Relaxed structures from a DFT study of these cases:
- (1-ethyl-1,4-cyclohexadiene)(ethylbenzene)ruthenium adsorbed on a full inhibitor layer of butylphosphonic acid (bound by BuPO3H2 + OH* → PC4H10O3* + H2O; 3.4 per nm²) on amorphous SiO2 with 4.1 OH per nm²
- the reaction Ru(PhEt)(Et-chd) → Ru(PhEt)* + Et-chd (Ru(PhEt)(Et-chd) = (1-ethyl-1,4-cyclohexadiene)(ethylbenzene)ruthenium) at a full inhibitor layer of butylphosphonic acid (bound by BuPO3H2 + OH* → PC4H10O3* + H2O; 3.4 per nm²) on amorphous SiO2 with 4.1 OH per nm²
- the reaction O-H* + Ru(PhEt)(Et-chd) → O-Ru(PhEt)(Et-chd·H)* (Ru(PhEt)(Et-chd) = (1-ethyl-1,4-cyclohexadiene)(ethylbenzene)ruthenium) at a full inhibitor layer of butylphosphonic acid (bound by BuPO3H2 + OH* → PC4H10O3* + H2O; 3.4 per nm²) on amorphous SiO2 with 4.1 OH per nm²
- the reaction [C4H10O3P]* + Ru(PhEt)(Et-chd) → [C4H10O3P]Ru(PhEt)* + Et-chd (Ru(PhEt)(Et-chd) = (1-ethyl-1,4-cyclohexadiene)(ethylbenzene)ruthenium) at a full inhibitor layer of butylphosphonic acid (bound by BuPO3H2 + OH* → PC4H10O3* + H2O; 3.4 per nm²) on amorphous SiO2 with 4.1 OH per nm²
- (1-ethyl-1,4-cyclohexadiene)(ethylbenzene)ruthenium adsorbed on a full inhibitor layer of butylphosphonic acid (bound by BuPO3H2 + OH* → PC4H10O3* + H2O; 3.4 per nm²), less one molecule per cell, on amorphous SiO2 with 4.1 OH per nm²
- the reaction O-H* + Ru(PhEt)(Et-chd) → O-Ru(PhEt)(Et-chd·H)* (Ru(PhEt)(Et-chd) = (1-ethyl-1,4-cyclohexadiene)(ethylbenzene)ruthenium) at a full inhibitor layer of butylphosphonic acid (bound by BuPO3H2 + OH* → PC4H10O3* + H2O; 3.4 per nm²), less one molecule per cell, on amorphous SiO2 with 4.1 OH per nm²
- the reaction [C4H10O3P]* + Ru(PhEt)(Et-chd) → [C4H10O3P]Ru(PhEt)* + Et-chd (Ru(PhEt)(Et-chd) = (1-ethyl-1,4-cyclohexadiene)(ethylbenzene)ruthenium) at a full inhibitor layer of butylphosphonic acid (bound by BuPO3H2 + OH* → PC4H10O3* + H2O; 3.4 per nm²), less one molecule per cell, on amorphous SiO2 with 4.1 OH per nm²
- the reaction Ru(PhEt)(Et-chd) → Ru(PhEt)* + Et-chd (Ru(PhEt)(Et-chd) = (1-ethyl-1,4-cyclohexadiene)(ethylbenzene)ruthenium) at a full inhibitor layer of butylphosphonic acid (bound by BuPO3H2 + OH* → PC4H10O3* + H2O; 3.4 per nm²), less one molecule per cell, on amorphous SiO2 with 4.1 OH per nm²

They can include metastable forms and reference structures, such as a clean host or a free molecule. Learned potentials proposed many of the starting structures, and made any amorphous part.

A slab (C36H79O70P5RuSi29), relaxed in r2SCAN+rVV10 with the first 34 atoms held:
220
Lattice="12.0481 0 0 -0.1842 12.0409 0 0 0 35" pbc="T T F"
H 6.495 8.504 6
H 1.397 2.37 6.221
H 5.891 4.253 6.189
H 11.44 11.547 6.236
O 0.269 11.591 6.618
O 0.771 2.226 6.933
O 8.161 3.645 7.092
H 10.633 4.226 7.212
Si 6.606 3.958 7.436
Si 6.571 8.685 7.449
Si 0.771 0.764 7.654
O 7.192 10.182 7.743
H 2.94 4.14 7.884
Si 9.444 3.98 8.027
O 5.941 2.668 8.147
O 7.549 7.546 8.092
O 5.076 8.57 8.086
O 2.237 0.405 8.21
O 6.488 5.182 8.481
O 9.145 0.083 8.704
O 11.695 0.874 8.784
O 9.067 5.368 8.81
O 3.884 10.753 8.875
O 9.703 2.679 8.951
Si 7.654 6.183 8.968
Si 7.948 10.878 9.001
Si 3.326 0.06 9.346
Si 10.2 1.178 9.301
Si 4.285 9.267 9.312
O 8.806 9.659 9.647
O 2.968 8.441 9.835
O 6.863 11.426 10.101
O 5.329 9.28 10.562
O 2.308 11.819 10.685
Si 2.999 4.304 9.331
O 3 5.898 9.474
O 4.471 1.164 9.661
Si 5.353 2.521 9.662
O 4.368 3.748 9.986
O 1.786 3.613 10.153
O 7.307 6.468 10.514
Si 2.849 7.029 10.586
O 6.512 2.649 10.805
O 10.314 1.088 10.901
Si 9.2 9.479 11.212
O 1.409 6.814 11.304
O 10.684 10.023 11.448
O 11.711 3.266 11.533
O 4.133 7.04 11.588
Si 1.276 3.323 11.667
O 9.018 7.969 11.74
Si 7.104 11.475 11.715
O 9.024 3.165 11.784
Si 10.44 2.351 11.922
Si 4.987 8.393 11.921
Si 7.585 2.445 12.001
Si 7.686 7.065 11.957
Si 2.002 0.312 12.124
O 7.899 0.871 12.07
O 8.188 10.365 12.096
O 1.971 1.944 12.205
O 0.31 11.856 12.307
O 6.422 7.938 12.529
O 1.646 4.585 12.649
Si 11.437 10.622 12.742
Si 1.133 6.127 12.752
O 5.885 11.259 12.767
O 3.998 9.254 12.874
O 8.06 5.882 12.978
O 0.315 9.382 13.216
O 11.642 6.174 13.305
O 2.735 11.625 13.252
O 10.749 1.784 13.382
O 7.042 2.812 13.503
H 5.645 4.302 13.631
O 1.88 7.165 13.775
O 5.303 5.185 13.855
Si 3.351 10.29 13.943
O 10.405 11.215 13.852
Si 1.106 8.508 14.318
Si 5.917 11.335 14.409
Si 10.297 0.668 14.454
Si 8.498 5.597 14.506
O 9.206 4.171 14.652
H 4.347 7.414 14.652
O 8.756 1.012 14.761
Si 7.406 1.892 14.84
Si 11.235 6.551 14.847
O 6.204 0.808 14.908
O 2.256 9.505 14.862
O 4.522 10.74 14.948
O 9.618 6.741 14.957
O 7.133 10.419 14.977
O -0.063 7.938 15.302
P 5.595 5.559 15.371
O 7.172 5.805 15.445
H 9.56 3.977 15.581
C 4.783 7.139 15.615
O 11.265 0.922 15.72
O 11.791 5.383 15.816
H 8.762 8.137 15.778
H 5.54 7.886 15.866
O 7.366 2.784 16.177
O 5.13 4.543 16.328
O 8.005 8.487 16.281
P 7.825 10.049 16.367
H 1.047 11.107 16.37
H 3.065 6.171 16.505
H 3.042 7.927 16.583
O 9.091 10.792 16.554
C 3.688 7.051 16.69
H 11.563 10.346 16.796
O 10.153 3.916 17.038
H 5.012 3.116 17.138
C 0.273 11.054 17.14
H 3.048 0.208 17.216
P 11.731 0.617 17.197
P 11.342 4.79 17.242
H 5.654 9.838 17.29
O 5.35 2.317 17.614
C 6.61 10.237 17.647
O 0.623 1.656 17.68
P 6.919 2.403 17.681
H 0.574 3.067 17.727
H 2.687 9.776 17.719
H 9.562 12.023 17.69
O 0.554 4.113 17.81
H 6.502 11.319 17.795
H 10.139 6.723 17.851
H 7.248 4.737 17.967
O 10.451 0.555 18.085
H 11.875 6.935 18.094
C 4.214 7.009 18.121
O 7.512 1.141 18.155
H 4.965 6.218 18.214
C 11.041 6.241 18.249
H 4.203 11.711 18.214
C 3.121 11.835 18.193
H 4.721 7.955 18.344
C 2.402 10.522 18.471
C 0.88 10.647 18.501
C 7.366 3.863 18.613
H 8.431 3.766 18.837
H 7.055 8.478 18.817
H 0.435 9.699 18.818
H 3.043 0.55 18.935
H 2.615 5.805 18.951
H 2.325 7.547 19.044
C 7.028 9.564 18.958
C 3.094 6.772 19.125
H 8.045 9.869 19.231
H 0.605 11.378 19.27
H 2.728 10.123 19.438
H 5.493 4.223 19.624
C 10.869 5.937 19.738
H 5.042 9.82 19.746
H 11.51 2.249 19.776
H 9.099 1.675 19.936
H 1.672 2.302 19.888
C 6.534 4.01 19.888
H 10.133 5.138 19.876
H 11.814 5.551 20.133
C 6.076 9.914 20.098
H 7.113 6.051 20.23
H 3.467 6.787 20.152
H 9.466 7.513 20.155
H 11.143 7.99 20.335
H 10.534 10.954 20.349
H 6.52 3.062 20.436
H 6.212 10.968 20.36
C 10.44 7.17 20.526
C 10.997 2.39 20.718
C 9.609 2.076 20.805
C 7.078 5.109 20.791
C 1.961 2.23 20.936
H 3.02 2.49 21.005
H 8.113 4.868 21.053
H 6.017 7.984 21.07
H 1.837 1.189 21.246
C 6.28 9.017 21.31
C 10.624 10.977 21.431
H 1.244 4.183 21.488
H 0.727 10.798 21.451
H 7.322 9.023 21.64
C 1.125 3.143 21.823
H 5.221 5.539 21.829
H 8.478 10.993 21.801
C 11.703 2.819 21.858
C 8.891 2.303 22.01
C 10.36 6.904 22.021
H 7.832 2.082 22.058
C 6.258 5.284 22.061
C -0.122 10.605 22.111
H 9.669 6.086 22.242
H 5.661 9.33 22.152
C 9.467 10.996 22.248
Ru 10.607 0.876 22.355
H 11.338 6.621 22.42
H -0.055 9.55 22.436
H 6.247 4.361 22.645
H 10.022 7.791 22.56
H 6.664 6.075 22.694
H 1.504 3.113 22.849
C 10.989 2.917 23.09
C 9.581 2.719 23.158
C -0.156 11.618 23.237
H 0.952 0.029 23.59
C 9.647 10.647 23.71
H 9.904 9.592 23.913
H 11.531 3.189 23.988
H 9.06 2.847 24.099
C 10.735 11.647 24.064
H 8.738 10.875 24.272
C 10.964 0.175 25.454
H 11.696 0.989 25.492
H 9.991 0.611 25.707
H 0.073 10.718 26.273
H 10.413 10.335 26.482
C 11.142 11.148 26.49
H 11.167 11.564 27.499

A slab (C36H79O70P5RuSi29), relaxed in r2SCAN+rVV10 with the first 34 atoms held:
220
Lattice="12.0481 0 0 -0.1842 12.0409 0 0 0 35" pbc="T T F"
H 6.495 8.504 6
H 1.397 2.37 6.221
H 5.891 4.253 6.189
H 11.44 11.547 6.236
O 0.269 11.591 6.618
O 0.771 2.226 6.933
O 8.161 3.645 7.092
H 10.633 4.226 7.212
Si 6.606 3.958 7.436
Si 6.571 8.685 7.449
Si 0.771 0.764 7.654
O 7.192 10.182 7.743
H 2.94 4.14 7.884
Si 9.444 3.98 8.027
O 5.941 2.668 8.147
O 7.549 7.546 8.092
O 5.076 8.57 8.086
O 2.237 0.405 8.21
O 6.488 5.182 8.481
O 9.145 0.083 8.704
O 11.695 0.874 8.784
O 9.067 5.368 8.81
O 3.884 10.753 8.875
O 9.703 2.679 8.951
Si 7.654 6.183 8.968
Si 7.948 10.878 9.001
Si 3.326 0.06 9.346
Si 10.2 1.178 9.301
Si 4.285 9.267 9.312
O 8.806 9.659 9.647
O 2.968 8.441 9.835
O 6.863 11.426 10.101
O 5.329 9.28 10.562
O 2.308 11.819 10.685
Si 3.001 4.299 9.333
O 3.006 5.894 9.5
O 4.471 1.164 9.659
Si 5.359 2.519 9.668
O 4.368 3.745 9.986
O 1.781 3.611 10.149
O 7.291 6.484 10.504
Si 2.829 7.035 10.593
O 6.513 2.642 10.81
O 10.316 1.089 10.9
Si 9.196 9.49 11.215
O 1.384 6.828 11.3
O 11.708 3.263 11.538
O 10.675 10.041 11.461
O 4.113 7.046 11.625
Si 1.271 3.32 11.664
O 9.021 7.977 11.731
Si 7.103 11.487 11.715
O 9.02 3.171 11.772
Si 10.428 2.354 11.922
Si 7.699 7.061 11.946
Si 4.996 8.413 11.926
Si 7.58 2.453 12.02
Si 1.996 0.317 12.121
O 7.907 0.874 12.062
O 8.178 10.366 12.1
O 1.976 1.949 12.205
O 0.296 11.882 12.291
O 6.425 7.93 12.525
O 1.635 4.598 12.636
Si 1.086 6.128 12.742
Si 11.436 10.645 12.747
O 5.872 11.267 12.754
O 8.126 5.864 12.921
O 3.996 9.259 12.875
H 4.674 5.789 13.036
O 0.335 9.412 13.201
O 11.596 6.168 13.29
O 2.704 11.612 13.257
O 10.727 1.794 13.387
O 7.085 2.796 13.526
O 5.398 5.342 13.502
O 1.842 7.153 13.771
Si 3.332 10.285 13.95
O 10.429 11.232 13.883
Si 1.083 8.51 14.309
Si 5.903 11.332 14.398
Si 10.286 0.687 14.471
Si 8.468 5.556 14.465
O 9.212 4.155 14.678
H 4.205 7.448 14.664
O 8.741 0.981 14.789
Si 11.179 6.556 14.831
O 6.202 0.792 14.917
Si 7.398 1.887 14.857
O 2.256 9.473 14.87
O 7.106 10.375 14.939
O 4.505 10.744 14.943
O 9.557 6.725 14.959
P 5.499 5.513 15.077
O 7.066 5.713 15.296
O -0.12 7.954 15.259
C 4.724 7.073 15.548
H 9.505 4.041 15.635
O 11.22 0.98 15.758
O 4.948 4.361 15.805
O 11.762 5.407 15.816
H 5.521 7.783 15.782
H 8.614 8.037 15.856
O 7.363 2.759 16.211
O 7.834 8.414 16.306
P 7.733 9.987 16.354
H 11.764 10.482 16.39
H 1.25 11.369 16.378
H 3.01 6.14 16.466
O 9.046 10.643 16.556
C 3.727 6.933 16.704
H 3.159 7.869 16.773
H 4.934 3.086 16.859
C 0.375 11.123 16.987
P 11.693 0.604 17.221
O 9.975 4.259 17.168
P 11.278 4.968 17.292
H 5.609 9.671 17.315
O 5.217 2.35 17.459
H 10.788 7.28 17.516
H 6.196 11.343 17.479
C 6.478 10.288 17.571
H 9.604 11.716 17.595
P 6.777 2.392 17.671
O 0.445 1.698 17.816
H 0.372 3.131 17.841
O 0.405 4.174 17.882
H 6.89 4.725 18.002
H 5.006 5.757 17.965
H 1.158 9.406 17.998
O 10.416 0.302 18.06
C 4.368 6.64 18.054
O 7.302 1.128 18.209
C 11.208 6.525 18.19
H 5.022 7.475 18.337
C 0.789 10.402 18.272
H 0.195 6.828 18.387
H 2.755 11.258 18.471
C 7.163 3.859 18.614
H 8.25 3.884 18.718
H 2.716 5.514 18.889
H -0.099 10.235 18.892
C 6.942 10.038 19.006
C 3.323 6.39 19.132
H 7.267 8.997 19.129
C 1.856 11.127 19.085
H 9.366 6.167 19.235
H 2.649 7.247 19.233
H 7.802 10.681 19.217
H 1.695 0.096 19.326
H 9.964 8.613 19.393
C 10.382 6.503 19.473
H 1.965 2.672 19.754
H 5.371 3.764 19.817
H 4.958 9.721 19.765
H 5.501 11.391 19.816
H 10.203 1.607 19.914
C 6.449 3.889 19.965
C 5.821 10.358 19.988
H 6.38 6.034 20.107
H 3.781 6.216 20.108
C 10.319 7.88 20.129
H 2.577 9.373 20.15
H 10.8 5.778 20.177
H 9.621 3.971 20.395
H 0.775 4.761 20.354
H 11.334 8.193 20.407
C 2.197 10.376 20.364
H 6.78 3.039 20.571
C 6.704 5.186 20.724
C 2.146 3.021 20.772
H 3.214 3.296 20.848
H 11.3 11.706 20.806
C 10.187 1.965 20.935
H 7.782 5.312 20.87
H 2.957 10.901 20.946
H 1.314 10.262 20.997
C 1.181 4.128 21.136
H 8.398 7.591 21.084
C 9.825 3.299 21.216
C 9.411 7.899 21.35
H 9.727 11.175 21.341
C 6.236 10.175 21.439
H 1.693 0.932 21.519
H 6.536 9.143 21.639
H 7.081 10.823 21.685
C 10.639 11.685 21.679
C 1.69 1.986 21.78
H 9.35 8.894 21.791
H 2.14 7.052 21.872
C 10.463 1.07 22.01
H 4.919 5.105 21.954
C 5.999 5.221 22.072
H 9.774 7.215 22.122
H 5.42 10.422 22.12
Ru 11.828 2.869 22.2
H 11.858 6.191 22.172
C 9.798 3.782 22.541
C 1.124 4.541 22.492
H 11.557 9.89 22.46
H 6.178 6.163 22.596
H 6.348 4.408 22.714
H 9.573 4.824 22.732
C 11.285 10.89 22.803
C 0.598 5.897 22.873
C 1.703 6.957 22.869
C 1.648 2.393 23.139
H 1.322 7.936 23.169
H 0.145 11.382 23.16
C 10.405 1.552 23.336
H 3.136 4.03 23.288
C 2.063 3.815 23.44
C 10.112 2.913 23.619
H 2.507 6.687 23.558
H 10.611 10.765 23.653
H 1.622 1.657 23.936
H 0.136 5.853 23.866
H 10.66 0.893 24.156
H 1.82 4.074 24.475
H 10.077 3.265 24.641

A slab (C36H79O70P5RuSi29), relaxed in r2SCAN+rVV10 with the first 34 atoms held:
220
Lattice="12.0481 0 0 -0.1842 12.0409 0 0 0 35" pbc="T T F"
H 6.495 8.504 6
H 1.397 2.37 6.221
H 5.891 4.253 6.189
H 11.44 11.547 6.236
O 0.269 11.591 6.618
O 0.771 2.226 6.933
O 8.161 3.645 7.092
H 10.633 4.226 7.212
Si 6.606 3.958 7.436
Si 6.571 8.685 7.449
Si 0.771 0.764 7.654
O 7.192 10.182 7.743
H 2.94 4.14 7.884
Si 9.444 3.98 8.027
O 5.941 2.668 8.147
O 7.549 7.546 8.092
O 5.076 8.57 8.086
O 2.237 0.405 8.21
O 6.488 5.182 8.481
O 9.145 0.083 8.704
O 11.695 0.874 8.784
O 9.067 5.368 8.81
O 3.884 10.753 8.875
O 9.703 2.679 8.951
Si 7.654 6.183 8.968
Si 7.948 10.878 9.001
Si 3.326 0.06 9.346
Si 10.2 1.178 9.301
Si 4.285 9.267 9.312
O 8.806 9.659 9.647
O 2.968 8.441 9.835
O 6.863 11.426 10.101
O 5.329 9.28 10.562
O 2.308 11.819 10.685
Si 2.993 4.303 9.332
O 3 5.898 9.476
O 4.473 1.164 9.663
Si 5.35 2.524 9.659
O 4.361 3.746 9.986
O 1.78 3.614 10.158
O 7.305 6.469 10.513
Si 2.85 7.03 10.587
O 6.516 2.67 10.793
O 10.318 1.083 10.9
Si 9.194 9.484 11.216
O 1.412 6.816 11.306
O 10.681 10.017 11.456
O 11.719 3.248 11.563
O 4.132 7.044 11.592
Si 1.283 3.319 11.677
O 9.013 7.974 11.743
Si 7.097 11.484 11.715
O 9.04 3.164 11.781
Si 10.446 2.331 11.938
Si 4.989 8.395 11.926
O 7.901 0.881 12.038
Si 7.596 2.454 11.977
Si 7.687 7.064 11.956
Si 2 0.311 12.122
O 8.179 10.371 12.1
O 1.987 1.943 12.211
O 0.303 11.865 12.281
O 6.423 7.933 12.531
O 1.652 4.585 12.653
Si 11.457 10.618 12.734
Si 1.136 6.127 12.751
O 5.87 11.306 12.767
O 4.015 9.254 12.897
O 8.073 5.874 12.966
O 0.36 9.391 13.193
O 11.641 6.182 13.289
O 2.712 11.607 13.252
O 10.733 1.748 13.397
O 7.046 2.821 13.481
H 5.649 4.277 13.538
O 5.323 5.155 13.8
O 1.881 7.157 13.785
O 10.448 11.196 13.868
Si 3.341 10.286 13.956
Si 1.112 8.508 14.317
Si 5.888 11.371 14.411
Si 10.263 0.628 14.466
Si 8.526 5.564 14.482
O 9.282 4.156 14.592
O 8.7 0.946 14.682
H 4.292 7.28 14.727
Si 7.404 1.887 14.801
Si 11.24 6.554 14.833
O 6.171 0.847 14.927
O 2.263 9.489 14.888
O 9.621 6.718 14.959
O 7.086 10.433 14.959
O 4.495 10.78 14.957
P 5.617 5.439 15.333
O -0.078 7.951 15.283
O 7.195 5.698 15.427
H 9.638 3.957 15.512
C 4.817 7.016 15.648
H 8.74 8.1 15.749
O 11.113 0.973 15.79
O 11.83 5.393 15.791
H 5.593 7.766 15.82
O 7.494 2.798 16.134
O 5.17 4.351 16.223
O 7.966 8.476 16.205
P 7.89 10.054 16.284
O 9.194 10.733 16.344
H 3.137 6.107 16.655
H 11.476 10.412 16.742
H 1.035 11.173 16.681
C 3.832 6.936 16.822
H 3.238 7.856 16.828
O 10.221 3.917 17.029
P 11.641 0.692 17.244
H 5.182 2.903 17.197
P 11.415 4.79 17.223
C 0.107 11.096 17.256
H 5.837 9.812 17.452
H 2.977 10.605 17.511
O 0.67 1.67 17.58
O 5.636 2.188 17.706
P 7.185 2.459 17.661
H 0.642 3.047 17.663
C 6.796 10.297 17.67
O 0.633 4.109 17.762
H 10.215 6.721 17.841
H 6.623 11.372 17.768
H 7.207 4.807 17.935
H 9.503 0.931 18.036
H -0.097 6.946 18.033
O 7.943 1.274 18.132
H 5.233 5.942 18.113
H 1.306 8.791 18.062
O 10.465 0.737 18.25
C 11.128 6.249 18.227
C 4.51 6.759 18.177
H 5.083 7.662 18.422
C 2.882 10.197 18.52
C 7.508 3.965 18.564
H 3.662 9.442 18.64
H 8.591 4.027 18.69
C 0.383 10.632 18.691
H 7.562 8.655 18.841
C 1.503 9.602 18.775
C 7.427 9.738 18.95
H 2.982 5.513 19.062
H 8.427 10.168 19.077
H 11.505 10.224 19.104
H 3.091 11.006 19.224
C 3.508 6.446 19.281
H 0.648 11.488 19.322
H 2.758 7.234 19.373
H 2.092 1.841 19.613
H 11.964 2.239 19.746
H 5.695 3.925 19.743
C 10.997 5.995 19.729
H 1.486 9.148 19.772
C 6.776 3.995 19.908
H 10.272 5.197 19.917
H 5.567 9.688 20.033
H 11.952 5.627 20.117
H 6.792 6.133 20.101
H 9.603 7.591 20.094
H 9.528 2.225 20.216
C 6.598 10.02 20.196
H 4 6.343 20.25
H 11.283 8.064 20.253
H 6.551 11.102 20.356
H 3.583 1.878 20.549
H 7.052 3.115 20.5
C 10.575 7.257 20.477
C 2.495 1.827 20.626
C 11.611 2.582 20.708
C 7.087 5.261 20.698
H 8.169 5.34 20.842
H 10.366 11.34 20.751
C 10.21 2.592 20.974
H 2.223 3.933 20.989
H 2.224 0.872 21.085
H 7.171 8.239 21.287
C 7.178 9.324 21.421
C 1.964 2.98 21.471
H 0.624 10.806 21.55
H 8.212 9.631 21.593
C 0.476 2.971 21.706
C 10.619 11.414 21.804
H 5.299 5.216 21.927
C 6.383 5.291 22.047
C 10.494 7.05 21.982
C 9.707 3.093 22.204
H 9.792 6.251 22.234
H 6.608 9.553 22.323
C -0.135 10.832 22.335
H 2.463 2.988 22.444
H 8.64 3.119 22.385
H 11.467 6.765 22.391
Ru 11.128 1.365 22.538
H 10.169 7.961 22.489
H 8.596 11.888 22.458
H 6.597 6.211 22.592
H 6.699 4.453 22.673
H 11.831 9.809 22.748
C 9.626 11.731 22.763
C -0.042 3.339 22.982
C 10.606 3.452 23.22
C 0.197 11.905 23.351
H 1.417 0.142 23.533
H 0.652 3.575 23.781
H 10.243 3.785 24.185
C 9.955 11.447 24.212
C 11.438 0.189 24.317
H 10.035 10.375 24.469
H 9.202 11.886 24.871
H 0.619 1.488 25.48
C 11.796 0.84 25.623
H 10.973 1.483 25.953
H 0.702 11.21 26.414
C -0.137 11.844 26.708
H 11.049 11.195 26.875
H 0.295 0.279 27.658

A slab (C20H57O70P5Si29), relaxed in r2SCAN+rVV10 with the first 34 atoms held:
181
Lattice="12.0481 0 0 -0.1842 12.0409 0 0 0 30" pbc="T T F"
H 6.495 8.504 6
H 1.397 2.37 6.221
H 5.891 4.253 6.189
H 11.44 11.547 6.236
O 0.269 11.591 6.618
O 0.771 2.226 6.933
O 8.161 3.645 7.092
H 10.633 4.226 7.212
Si 6.606 3.958 7.436
Si 6.571 8.685 7.449
Si 0.771 0.764 7.654
O 7.192 10.182 7.744
H 2.94 4.14 7.884
Si 9.444 3.98 8.027
O 5.941 2.668 8.148
O 7.549 7.546 8.092
O 5.076 8.57 8.086
O 2.237 0.405 8.21
O 6.488 5.182 8.481
O 9.145 0.083 8.704
O 11.695 0.874 8.784
O 9.067 5.368 8.81
O 3.884 10.753 8.875
O 9.703 2.679 8.951
Si 7.654 6.183 8.968
Si 7.948 10.878 9.001
Si 3.326 0.06 9.346
Si 10.2 1.178 9.301
Si 4.285 9.267 9.312
O 8.806 9.659 9.647
O 2.968 8.441 9.835
O 6.863 11.426 10.101
O 5.329 9.28 10.562
O 2.308 11.819 10.685
Si 2.993 4.302 9.333
O 3.002 5.897 9.476
O 4.474 1.163 9.663
Si 5.351 2.523 9.659
O 4.361 3.744 9.987
O 1.779 3.615 10.16
O 7.303 6.472 10.511
Si 2.851 7.029 10.586
O 6.52 2.668 10.79
O 10.319 1.081 10.901
Si 9.193 9.485 11.216
O 1.411 6.817 11.302
O 10.678 10.023 11.459
O 11.721 3.239 11.57
O 4.132 7.043 11.591
Si 1.284 3.318 11.679
O 9.014 7.974 11.742
Si 7.095 11.482 11.714
O 9.043 3.157 11.788
Si 10.449 2.323 11.949
Si 4.988 8.395 11.926
O 7.901 0.876 12.039
Si 7.599 2.449 11.976
Si 7.686 7.067 11.954
Si 2.001 0.312 12.122
O 8.175 10.368 12.102
O 1.994 1.944 12.212
O 0.303 11.87 12.282
O 6.422 7.934 12.531
O 1.648 4.588 12.653
Si 1.13 6.129 12.746
Si 11.458 10.622 12.736
O 5.865 11.304 12.762
O 4.009 9.252 12.894
O 8.07 5.875 12.961
O 0.364 9.393 13.186
O 11.631 6.192 13.275
O 2.712 11.606 13.253
O 10.737 1.742 13.41
O 7.042 2.811 13.478
H 5.674 4.256 13.535
O 5.329 5.131 13.788
O 1.875 7.157 13.782
O 10.457 11.194 13.878
Si 3.338 10.283 13.955
Si 1.107 8.509 14.314
Si 5.887 11.362 14.405
Si 10.268 0.623 14.484
Si 8.524 5.561 14.475
O 9.279 4.155 14.575
O 8.702 0.941 14.688
H 4.246 7.239 14.696
Si 7.404 1.88 14.799
Si 11.234 6.556 14.823
O 6.174 0.836 14.929
O 2.259 9.489 14.888
O 7.087 10.419 14.941
O 9.616 6.717 14.962
O 4.495 10.773 14.955
P 5.613 5.437 15.318
O -0.086 7.955 15.276
O 7.191 5.698 15.418
H 9.649 3.95 15.493
C 4.805 7.014 15.607
H 5.574 7.78 15.731
O 11.108 0.955 15.819
O 11.838 5.391 15.766
H 8.716 8.086 15.773
O 7.484 2.801 16.123
O 5.163 4.363 16.223
O 7.945 8.472 16.226
P 7.879 10.052 16.277
O 9.188 10.721 16.341
H 3.165 6.117 16.686
H 0.983 11.15 16.729
C 3.858 6.955 16.812
H 3.256 7.871 16.817
H 11.422 10.41 16.864
O 10.24 3.875 16.966
H 5.184 2.94 17.205
P 11.433 4.748 17.182
P 11.625 0.706 17.286
C 0.073 11.102 17.336
H 5.834 9.796 17.452
H 2.942 10.575 17.491
O 0.68 1.665 17.598
C 6.771 10.331 17.644
O 5.635 2.225 17.718
P 7.185 2.471 17.655
H 0.649 2.966 17.662
O 0.643 4.071 17.717
H 6.555 11.403 17.68
H 7.233 4.817 17.895
H 10.164 6.619 17.878
H 11.896 6.919 18.01
H 9.487 0.986 18.074
O 7.93 1.277 18.121
H 5.313 6.006 18.078
H 1.266 8.802 18.144
C 11.112 6.182 18.216
C 4.578 6.812 18.15
O 10.453 0.799 18.288
H 5.145 7.728 18.362
C 7.545 3.985 18.532
C 2.882 10.19 18.511
H 8.632 4.036 18.617
H 3.654 9.427 18.616
C 1.504 9.622 18.834
C 0.399 10.673 18.773
H 7.647 8.81 18.9
C 7.421 9.882 18.956
H 3.112 5.549 19.111
H 8.377 10.403 19.074
H 11.531 10.297 19.237
H 3.132 11.011 19.187
C 3.616 6.502 19.289
H 2.846 7.271 19.378
H 0.714 11.54 19.363
C 11.059 5.886 19.714
H 5.776 3.965 19.774
H 1.522 9.186 19.838
C 6.86 4.054 19.897
H 10.369 5.057 19.911
H -0.003 5.547 20.045
H 6.83 6.2 20.025
H 5.572 9.667 20.039
H 4.136 6.439 20.247
H 9.642 7.438 20.163
C 6.547 10.149 20.174
H 6.354 11.224 20.247
H 11.314 7.94 20.283
H 7.173 3.203 20.511
C 10.63 7.114 20.509
C 7.18 5.353 20.628
H 8.266 5.464 20.704
H 7.373 8.561 21.395
C 7.201 9.64 21.451
H 8.171 10.119 21.61
H 5.475 5.289 21.966
C 6.56 5.407 22.017
C 10.598 6.868 22.011
H 9.912 6.056 22.263
H 6.582 9.835 22.328
H 11.586 6.592 22.384
H 6.771 6.355 22.516
H 6.948 4.604 22.647
H 10.271 7.757 22.552
